Relaxed structures from a DFT study of these cases:
- bis(cyclopentadienyl)ruthenium adsorbed on amorphous WO3 with 4.1 OH per nm² (a model of tungsten's native oxide)
- the reaction O-H* + RuCp2 → O-Ru(C5H5)* + CpH (RuCp2 = bis(cyclopentadienyl)ruthenium) on amorphous WO3 with 4.1 OH per nm² (a model of tungsten's native oxide)
- the reaction RuCp2 → C10H9Ru* + H* (by C-H scission; RuCp2 = bis(cyclopentadienyl)ruthenium) on amorphous WO3 with 4.1 OH per nm² (a model of tungsten's native oxide)
- the reaction RuCp2 → Ru(C5H5)* + C5H5* (RuCp2 = bis(cyclopentadienyl)ruthenium) on amorphous WO3 with 4.1 OH per nm² (a model of tungsten's native oxide)

They can include metastable forms and reference structures, such as a clean host or a free molecule. Learned potentials proposed many of the starting structures, and made any amorphous part.

A slab (C10H16O75RuW24), relaxed in r2SCAN+rVV10 with the first 41 atoms held:
126
Lattice="13 0 0 -6.5 11.2583 0 0 0 32.5" pbc="T T F"
O 9.265 6.312 6
O 4.03 7.802 6.834
O 5.083 1.396 6.901
O 6.802 7.093 6.996
W 8.525 6.497 7.505
O 9.619 2.319 7.848
W 5.19 7.299 7.954
O -4.59 11.031 8.09
O 8.461 4.839 8.161
O -3.351 7.589 8.39
W 5.209 1.922 8.495
O -0.436 8.037 8.541
O 4.078 3.421 8.591
O 6.772 2.964 8.651
O 0 2.267 8.779
O 4.562 5.848 8.786
O 1.914 5.646 9.039
W 8.707 3.062 9.056
O 5.324 8.605 9.173
O 6.236 0.538 9.312
O -2.498 9.727 9.434
O 3.776 1.086 9.534
O 7.17 6.813 9.628
W -1.751 8.041 9.59
W 3.143 4.679 9.686
W -3.952 10.958 9.659
O -5.116 9.355 10.006
O -2.032 6.262 10.066
O 8.383 1.628 10.191
O 9.856 3.882 10.182
O 2.038 3.284 10.321
W 0.402 2.379 10.408
O 1.269 0.734 10.642
W 6.707 8.163 10.662
O -0.513 4.042 10.75
W 7.045 0.512 11.014
O 11.819 1.503 11.228
O 2.555 7.682 11.188
O 1.342 10.29 11.179
O 3.686 5.254 11.291
O -0.996 8.367 11.286
O 5.76 9.827 11.438
W -1.934 4.925 11.45
O 5.289 7.28 11.627
O 5.383 0.196 11.752
O -3.49 10.391 11.788
O 9.251 5.715 12.056
O 7.775 7.829 12.154
W 3.592 7.045 12.349
W 5.123 11.252 12.281
O -1.021 6.112 12.444
O 7.271 1.674 12.527
O 3.249 1.653 12.708
O 0.749 2.894 12.715
O 3.451 10.974 12.678
O 10.665 3.725 12.805
W 3.904 0.107 12.975
W -0.706 8.132 13.175
O 1.002 8.608 13.313
W 8.739 6.802 13.372
O 2.421 6.013 13.471
O -2.746 7.711 13.502
O 3.574 8.438 13.544
O -1.337 9.686 13.648
O 12.458 0.05 13.824
O 7.312 5.845 14.139
O 4.717 5.9 14.17
O 5.344 0.918 14.254
W 6.83 1.891 14.341
O 8.646 2.949 14.417
W 0.874 3.235 14.413
O 6.092 3.472 14.438
W 2.409 9.758 14.449
O 7.977 0.026 14.461
O -3.602 10.821 14.571
O 2.752 3.569 14.666
W 10.207 3.727 14.736
O 9.769 5.473 14.652
O 7.994 8.338 14.665
O -0.836 3.815 14.801
O -0.567 7.129 14.834
O 10.774 1.67 14.965
W 3.137 5.361 15.115
H -1.408 6.705 15.068
O 0.908 1.672 15.208
H 0.493 5.765 15.326
O 3.961 10.281 15.273
O 1.135 5.025 15.456
W 6.134 5.473 15.557
W -4.674 9.795 15.627
O 1.714 8.965 15.82
W 11.583 0.475 15.989
O 2.832 6.772 16.241
H 2.228 7.573 16.196
O 6.732 10.567 16.249
O 7.103 1.812 16.262
O 4.466 4.739 16.272
O 6.187 6.954 16.384
H 7.634 1.105 16.641
O 10.276 3.688 16.61
H 7.283 3.49 16.666
O 7.196 4.473 16.696
H 3.657 2.588 16.868
O -3.772 9.221 16.95
H 2.582 11.123 16.964
H 10.982 3.191 17.066
Ru 1.221 1.092 17.2
O -0.819 1.668 17.194
H 3.934 0.001 17.483
C 9.962 0.164 17.521
C 3.088 2.057 17.617
H 4.511 9.408 17.626
C 3.222 0.678 17.926
C 4.342 10.382 18.065
C 2.037 2.603 18.423
H 1.698 3.629 18.418
H 9.304 2.097 18.472
C 9.867 1.179 18.56
C 2.238 0.345 18.923
C 1.522 1.532 19.241
H -4.429 10.621 19.337
C 4.791 10.82 19.293
C 10.674 0.813 19.603
H 0.688 1.604 19.923
H 5.489 10.291 19.928
H 10.848 1.39 20.5

A slab (C10H16O75RuW24), relaxed in r2SCAN+rVV10 with the first 41 atoms held:
126
Lattice="13 0 0 -6.5 11.2583 0 0 0 32.5" pbc="T T F"
O 9.265 6.312 6
O 4.03 7.802 6.834
O 5.082 1.396 6.901
O 6.802 7.093 6.996
W 8.525 6.497 7.505
O 9.619 2.319 7.848
W 5.19 7.299 7.954
O -4.59 11.031 8.09
O 8.461 4.839 8.161
O -3.351 7.589 8.39
W 5.209 1.922 8.495
O -0.436 8.037 8.541
O 4.078 3.421 8.591
O 6.772 2.964 8.651
O 0 2.267 8.779
O 4.562 5.848 8.786
O 1.914 5.646 9.039
W 8.707 3.062 9.056
O 5.324 8.605 9.173
O 6.236 0.538 9.312
O -2.498 9.728 9.434
O 3.776 1.086 9.534
O 7.17 6.813 9.628
W -1.751 8.041 9.59
W 3.144 4.679 9.686
W -3.952 10.958 9.659
O -5.116 9.355 10.006
O -2.032 6.262 10.066
O 8.383 1.628 10.191
O 9.856 3.882 10.182
O 2.038 3.284 10.321
W 0.402 2.379 10.408
O 1.269 0.734 10.642
W 6.707 8.163 10.662
O -0.513 4.042 10.75
W 7.045 0.512 11.014
O 11.819 1.503 11.228
O 2.555 7.682 11.188
O 1.342 10.29 11.179
O 3.686 5.254 11.291
O -0.996 8.367 11.286
O 5.762 9.827 11.441
W -1.933 4.924 11.45
O 5.289 7.28 11.627
O 5.384 0.195 11.752
O -3.49 10.391 11.788
O 9.252 5.714 12.057
O 7.776 7.827 12.154
W 3.593 7.045 12.349
W 5.122 11.253 12.281
O -1.02 6.112 12.443
O 7.27 1.675 12.526
O 3.249 1.652 12.709
O 0.749 2.895 12.714
O 3.451 10.974 12.674
O 10.667 3.725 12.805
W 3.904 0.106 12.975
W -0.706 8.131 13.175
O 1.002 8.605 13.313
W 8.739 6.802 13.373
O 2.421 6.013 13.47
O -2.745 7.711 13.5
O 3.573 8.437 13.544
O -1.336 9.686 13.648
O 12.453 0.053 13.829
O 7.313 5.845 14.14
O 4.717 5.901 14.17
O 5.344 0.918 14.254
W 6.83 1.892 14.341
O 8.645 2.952 14.415
W 0.875 3.234 14.413
O 6.091 3.472 14.439
W 2.406 9.756 14.449
O 7.977 0.025 14.458
O -3.6 10.818 14.571
O 2.754 3.57 14.665
W 10.207 3.726 14.736
O 9.771 5.474 14.652
O 7.997 8.335 14.666
O -0.836 3.809 14.803
O -0.568 7.128 14.834
O 10.767 1.668 14.966
W 3.137 5.361 15.115
H -1.409 6.704 15.069
O 0.915 1.67 15.206
H 0.492 5.764 15.325
O 3.958 10.279 15.271
O 1.135 5.024 15.455
W 6.134 5.474 15.558
W -4.671 9.793 15.628
O 1.709 8.967 15.822
W 11.582 0.472 15.985
O 2.83 6.772 16.24
H 2.223 7.57 16.197
O 6.735 10.565 16.247
O 7.107 1.811 16.261
O 4.465 4.741 16.272
O 6.187 6.954 16.385
H 7.643 1.106 16.637
O 10.275 3.688 16.61
H 7.284 3.491 16.666
O 7.196 4.474 16.696
H 3.659 2.59 16.87
O -3.771 9.22 16.953
H 2.585 11.116 16.97
H 10.979 3.189 17.066
Ru 1.224 1.091 17.198
O -0.816 1.667 17.187
H 3.938 0.002 17.479
C 9.967 0.158 17.523
C 3.091 2.057 17.618
H 4.519 9.403 17.624
C 3.226 0.677 17.924
C 4.351 10.377 18.063
C 2.039 2.6 18.424
H 1.699 3.625 18.421
H 9.311 2.091 18.476
C 9.875 1.173 18.562
C 2.242 0.341 18.92
C 1.525 1.528 19.24
H -4.424 10.617 19.332
C 4.805 10.816 19.288
C 10.688 0.809 19.601
H 0.691 1.597 19.922
H 5.507 10.288 19.92
H 10.865 1.387 20.498

A slab (C10H16O75RuW24), relaxed in r2SCAN+rVV10 with the first 41 atoms held:
126
Lattice="13 0 0 -6.5 11.2583 0 0 0 32.5" pbc="T T F"
O 9.265 6.312 6
O 4.03 7.802 6.834
O 5.082 1.396 6.901
O 6.802 7.093 6.996
W 8.525 6.497 7.505
O 9.619 2.319 7.848
W 5.19 7.299 7.954
O -4.59 11.031 8.09
O 8.461 4.839 8.161
O -3.351 7.589 8.39
W 5.209 1.922 8.495
O -0.436 8.037 8.541
O 4.078 3.421 8.591
O 6.772 2.964 8.651
O 0 2.267 8.779
O 4.562 5.848 8.786
O 1.914 5.646 9.039
W 8.707 3.062 9.056
O 5.324 8.605 9.173
O 6.236 0.538 9.312
O -2.498 9.728 9.434
O 3.776 1.086 9.534
O 7.17 6.813 9.628
W -1.751 8.041 9.59
W 3.144 4.679 9.686
W -3.952 10.958 9.659
O -5.116 9.355 10.006
O -2.032 6.262 10.066
O 8.383 1.628 10.191
O 9.856 3.882 10.182
O 2.038 3.284 10.321
W 0.402 2.379 10.408
O 1.269 0.734 10.642
W 6.707 8.163 10.662
O -0.513 4.042 10.75
W 7.045 0.512 11.014
O 11.819 1.503 11.228
O 2.555 7.682 11.188
O 1.342 10.29 11.179
O 3.686 5.254 11.291
O -0.996 8.367 11.286
O 5.68 9.823 11.317
W -1.943 4.945 11.466
O 5.286 7.28 11.633
O 5.375 0.207 11.754
O -3.483 10.376 11.764
O 9.293 5.775 12.069
O 7.759 7.905 12.201
W 5.115 11.233 12.21
O -0.974 6.099 12.437
W 3.588 7.04 12.361
O 7.293 1.652 12.514
O 3.207 1.625 12.722
O 3.463 10.971 12.716
O 0.652 2.832 12.847
O 10.61 3.741 12.802
W 3.885 0.086 12.971
W -0.684 8.157 13.165
O 1.043 8.662 13.349
W 8.766 6.89 13.4
O -2.646 7.711 13.389
O 2.389 6.009 13.479
O 3.624 8.454 13.552
O -1.303 9.712 13.66
O 6.112 11.242 13.656
O 4.671 5.862 14.104
O 7.291 5.901 14.053
O 5.338 0.943 14.229
O 6.08 3.523 14.248
W 6.81 1.943 14.314
O 8.619 2.904 14.448
W 2.422 9.768 14.427
W 0.741 3.245 14.528
O -3.697 10.757 14.511
O 1.444 11.237 14.455
O 10.933 1.779 14.7
O 2.62 3.495 14.711
W 10.17 3.744 14.728
O 9.722 5.487 14.673
O -0.884 4.069 14.774
O -0.553 7.164 14.831
O -4.655 8.231 14.836
H -1.355 6.642 14.994
W 3.114 5.303 15.105
O 3.995 10.456 15.326
W 6.122 5.489 15.45
H 0.513 5.787 15.422
O 0.453 1.761 15.472
O 1.133 5.034 15.548
W 11.776 0.501 15.631
O 1.868 8.951 15.839
W -4.586 9.812 15.804
H 4.014 1.43 15.892
O 6.746 10.408 16.045
O 6.988 1.851 16.237
O 4.477 4.645 16.166
O 2.913 6.718 16.239
H 2.36 7.553 16.199
O 6.114 6.963 16.284
H 7.192 3.498 16.623
O 10.236 3.548 16.581
O 7.166 4.488 16.601
H 6.386 1.274 16.749
C 3.637 1.146 16.86
H -0.834 8.629 17.033
H 0.793 10.746 17.008
C 2.809 0.001 17.13
H 10.602 2.793 17.076
O 11.433 1.005 17.232
O -4.113 8.709 17.254
C 0.186 10.44 17.843
H -3.491 9.103 17.894
C -0.668 9.3 17.863
C 3.839 1.876 18.068
H 4.416 2.784 18.167
Ru -1.871 11.089 18.316
C 2.499 0.062 18.545
C 3.13 1.209 19.109
H -4.643 10.636 19.081
C 0.158 11.043 19.136
C -1.221 9.191 19.176
H 7.21 0.662 19.438
H -1.882 8.411 19.527
C -0.712 10.271 19.963
H 3.077 1.518 20.142
H -0.939 10.462 21

A slab (C10H16O75RuW24), relaxed in r2SCAN+rVV10 with the first 41 atoms held:
126
Lattice="13 0 0 -6.5 11.2583 0 0 0 32.5" pbc="T T F"
O 9.265 6.312 6
O 4.03 7.802 6.834
O 5.082 1.396 6.901
O 6.802 7.093 6.996
W 8.525 6.497 7.505
O 9.619 2.319 7.848
W 5.19 7.299 7.954
O -4.59 11.031 8.09
O 8.461 4.839 8.161
O -3.351 7.589 8.39
W 5.209 1.922 8.495
O -0.436 8.037 8.542
O 4.078 3.421 8.591
O 6.772 2.964 8.651
O 0 2.267 8.779
O 4.562 5.848 8.786
O 1.914 5.646 9.039
W 8.707 3.062 9.056
O 5.324 8.605 9.173
O 6.236 0.538 9.312
O -2.498 9.728 9.434
O 3.776 1.086 9.534
O 7.17 6.813 9.628
W -1.751 8.041 9.59
W 3.144 4.679 9.686
W -3.952 10.958 9.659
O -5.116 9.355 10.006
O -2.032 6.262 10.066
O 8.383 1.628 10.191
O 9.856 3.882 10.182
O 2.038 3.284 10.321
W 0.402 2.379 10.408
O 1.269 0.734 10.642
W 6.707 8.163 10.662
O -0.513 4.042 10.75
W 7.045 0.512 11.014
O 11.819 1.503 11.228
O 2.555 7.682 11.188
O 1.342 10.29 11.179
O 3.686 5.254 11.292
O -0.996 8.367 11.286
O 5.695 9.831 11.32
W -1.935 4.93 11.452
O 5.287 7.293 11.649
O 5.378 0.179 11.747
O -3.503 10.416 11.777
O 9.234 5.711 12.034
O 7.756 7.876 12.193
W 5.14 11.237 12.227
O -1.01 6.107 12.44
W 3.576 7.046 12.376
O 7.24 1.682 12.503
O 3.264 1.709 12.646
O 3.485 10.989 12.698
O 10.64 3.731 12.778
O 0.711 2.854 12.859
W 3.883 0.156 12.952
W -0.742 8.158 13.172
W 8.721 6.785 13.362
O -2.729 7.672 13.421
O 0.974 8.665 13.366
O 2.419 6.043 13.496
O 3.588 8.478 13.566
O -1.405 9.692 13.659
O 6.133 11.212 13.687
O 7.258 5.837 14.05
O 5.315 0.911 14.237
O 4.673 5.94 14.229
W 6.815 1.874 14.321
O 8.633 2.891 14.337
O 7.951 0.021 14.412
O 6.091 3.46 14.403
W 2.392 9.76 14.445
W 0.765 3.262 14.544
O -3.728 10.927 14.519
O 10.937 1.753 14.671
W 10.167 3.701 14.704
O 9.711 5.45 14.659
O -0.898 4.024 14.792
O -0.618 7.137 14.827
O 8.185 8.212 14.822
O 2.615 3.512 14.909
H -1.434 6.629 14.97
H 0.468 5.89 15.124
W 3.101 5.377 15.206
O 1.072 5.132 15.352
O 3.971 10.46 15.352
O 0.434 1.781 15.501
W 6.133 5.411 15.528
W -4.66 9.803 15.602
W 11.769 0.497 15.656
O 1.785 9.018 15.842
O 6.715 10.465 16.133
O 7.145 1.757 16.225
O 4.524 4.654 16.258
O 2.821 6.591 16.447
O 6.286 6.88 16.372
H 7.69 1.03 16.54
H 7.352 3.447 16.627
O 10.17 3.484 16.561
O 7.26 4.426 16.629
H 4.355 8.228 16.798
H 10.577 2.735 17.04
O -3.738 9.575 17.013
O 11.355 1.045 17.235
H -0.221 6.187 17.15
H 1.438 4.083 17.678
C 4.381 8.428 17.863
H 5.205 9.139 18.034
H 2.488 9.718 17.995
C 0.28 5.982 18.081
C 1.168 4.876 18.357
C 3.074 8.92 18.423
H 5.267 6.418 18.542
Ru 2.288 6.779 18.554
C 4.533 7.19 18.715
C 0.199 6.782 19.237
H -0.385 7.683 19.341
C 1.632 5.003 19.681
C 2.937 8.47 19.744
C 3.857 7.377 19.928
H 2.313 4.333 20.182
C 1.056 6.197 20.228
H 2.249 8.849 20.486
H 3.975 6.794 20.83
H 1.214 6.572 21.227

A slab (C5H10O75RuW24), relaxed in r2SCAN+rVV10 with the first 41 atoms held:
115
Lattice="13 0 0 -6.5 11.2583 0 0 0 32.5" pbc="T T F"
O 9.265 6.312 6
O 4.03 7.802 6.834
O 5.082 1.396 6.901
O 6.802 7.093 6.996
W 8.525 6.497 7.505
O 9.619 2.319 7.848
W 5.19 7.299 7.954
O -4.59 11.031 8.09
O 8.461 4.839 8.161
O -3.351 7.589 8.39
W 5.209 1.922 8.495
O -0.436 8.037 8.542
O 4.078 3.421 8.591
O 6.772 2.964 8.651
O 0 2.267 8.779
O 4.562 5.848 8.786
O 1.914 5.646 9.039
W 8.707 3.062 9.056
O 5.324 8.605 9.173
O 6.236 0.538 9.312
O -2.498 9.728 9.434
O 3.776 1.086 9.534
O 7.17 6.813 9.628
W -1.751 8.041 9.59
W 3.144 4.679 9.686
W -3.952 10.958 9.659
O -5.116 9.355 10.006
O -2.032 6.262 10.066
O 8.383 1.628 10.191
O 9.856 3.882 10.182
O 2.038 3.284 10.321
W 0.402 2.379 10.408
O 1.269 0.734 10.642
W 6.707 8.163 10.662
O -0.513 4.042 10.75
W 7.045 0.512 11.014
O 11.819 1.503 11.228
O 2.555 7.682 11.188
O 1.342 10.29 11.179
O 3.686 5.254 11.292
O -0.996 8.367 11.286
O 5.686 9.857 11.286
W -1.925 4.942 11.445
O 5.28 7.328 11.655
O 5.399 0.134 11.764
O -3.487 10.373 11.781
O 9.248 5.711 12.042
O 7.783 7.882 12.19
W 5.133 11.236 12.222
O -0.996 6.111 12.441
W 3.555 7.037 12.39
O 7.224 1.72 12.49
O 3.267 1.667 12.565
O 3.471 10.97 12.715
O 0.56 2.641 12.78
O 10.664 3.727 12.775
W 3.888 0.135 12.943
W -0.687 8.181 13.159
O 0.992 8.818 13.275
O 2.284 6.065 13.432
W 8.756 6.804 13.367
O -2.68 7.643 13.447
O 3.556 8.479 13.578
O -1.405 9.664 13.73
O 6.132 11.139 13.671
O 4.588 5.911 14.102
O 7.253 5.912 14.08
O 5.305 0.949 14.227
W 6.793 1.929 14.311
O 2.547 3.589 14.273
O 7.977 0.119 14.398
O 8.684 2.892 14.391
W 0.746 3.137 14.446
O 6.088 3.52 14.378
W 2.41 9.854 14.379
O -3.736 10.951 14.513
O 11.077 1.805 14.633
O 9.713 5.429 14.647
W 10.22 3.708 14.677
O -0.726 4.202 14.691
H -0.677 6.218 14.765
O -0.363 7.141 14.781
O 8.235 8.229 14.84
W 2.949 5.311 15.092
O 0.546 1.665 15.44
O 3.956 10.514 15.362
W 6 5.566 15.45
W -4.646 9.824 15.609
W 11.812 0.486 15.651
O 1.656 9.085 15.746
O 2.34 6.681 16.011
O 1.383 4.412 16.071
O 6.708 10.439 16.144
O 7.085 1.841 16.219
O 4.345 4.783 16.191
O 6.033 7.059 16.254
O 10.37 3.551 16.533
H 0.792 5.04 16.527
H 7.658 1.153 16.572
H 7.134 3.611 16.649
O 7.044 4.587 16.64
Ru 0.666 7.626 16.735
H 10.726 2.772 17.008
O -3.702 9.618 17.01
H -2.148 7.222 17.131
O 11.416 1.098 17.206
C -1.24 7.399 17.69
H -1.183 9.623 17.771
C -0.716 8.681 18.008
H -0.53 5.321 18.156
C -0.343 6.385 18.164
C 0.542 8.472 18.672
C 0.776 7.065 18.766
H 1.219 9.243 19.009
H 1.647 6.597 19.2
